Relaxed crystal structures

AgFe2S3 (Cmce), relaxed in r2SCAN:
{"group": "Cmce", "cell": {"a": 11.589, "b": 6.589, "c": 12.943}, "sites": [["Ag", "8f", 0, 0.1451, 0.1956], ["Fe", "16g", 0.1648, 0.1592, 0.4372], ["S", "8f", 0, 0.2082, 0.876], ["S", "16g", 0.1768, 0.172, 0.6144]]}

Li2ThS3 (C2/m), relaxed in r2SCAN:
{"group": "C2/m", "cell": {"a": 6.934, "b": 11.975, "c": 6.598, "beta": 110.57}, "sites": [["Th", "4g", 0, 0.167, 0], ["Li", "2b", 0, 0.5, 0], ["Li", "2c", 0, 0, 0.5], ["Li", "4h", 0, 0.6619, 0.5], ["S", "4i", 0.2462, 0, 0.256], ["S", "8j", 0.2529, 0.3315, 0.2515]]}

SiB2S3 (Im-3), relaxed in r2SCAN:
{"group": "Im-3", "cell": {"a": 11.539}, "sites": [["B", "24g", 0, 0.075, 0.1281], ["S", "24g", 0, 0.1504, 0.2682], ["Si", "12d", 0.377, 0, 0], ["S", "12e", 0.1389, 0, 0.5]]}

SiB2S3 (Im-3), relaxed in HSE06:
{"group": "Im-3", "cell": {"a": 11.571}, "sites": [["B", "24g", 0, 0.0744, 0.1282], ["S", "24g", 0, 0.1491, 0.2675], ["Si", "12d", 0.3769, 0, 0], ["S", "12e", 0.1378, 0, 0.5]]}

SiB2S3 (R-3), relaxed in r2SCAN:
{"group": "R-3", "cell": {"a": 11.846, "c": 17.372}, "sites": [["B", "18f", 0.0959, 0.0782, 0.0781], ["B", "18f", 0.0356, 0.1557, 0.0196], ["S", "18f", 0.1874, 0.1658, 0.1652], ["S", "18f", 0.0809, 0.3254, 0.0421], ["Si", "18f", 0.2067, 0.3517, 0.1371], ["S", "18f", 0.1573, 0.4254, 0.2365]]}

SiB2S3 (R-3m), relaxed in r2SCAN:
{"group": "R-3m", "cell": {"a": 18.511, "c": 11.968}, "sites": [["B", "18h", 0.9676, 0.0324, 0.1139], ["B", "18h", 0.948, 0.052, 0.9739], ["S", "18h", 0.9289, 0.0711, 0.2282], ["S", "18h", 0.891, 0.109, 0.9532], ["Si", "18h", 0.8742, 0.1258, 0.126], ["S", "18g", 0.4125, 0, 0.5]]}

SiB2S3 (R-3m), relaxed in r2SCAN:
{"group": "R-3m", "cell": {"a": 10.463, "c": 24.653}, "sites": [["B", "18h", 0.057, 0.943, 0.0554], ["B", "18h", 0.0926, 0.9074, 0.9869], ["S", "18h", 0.124, 0.876, 0.112], ["S", "18h", 0.1932, 0.8068, 0.9779], ["Si", "18h", 0.2206, 0.7794, 0.063], ["S", "18h", 0.4478, 0.5522, 0.0862]]}
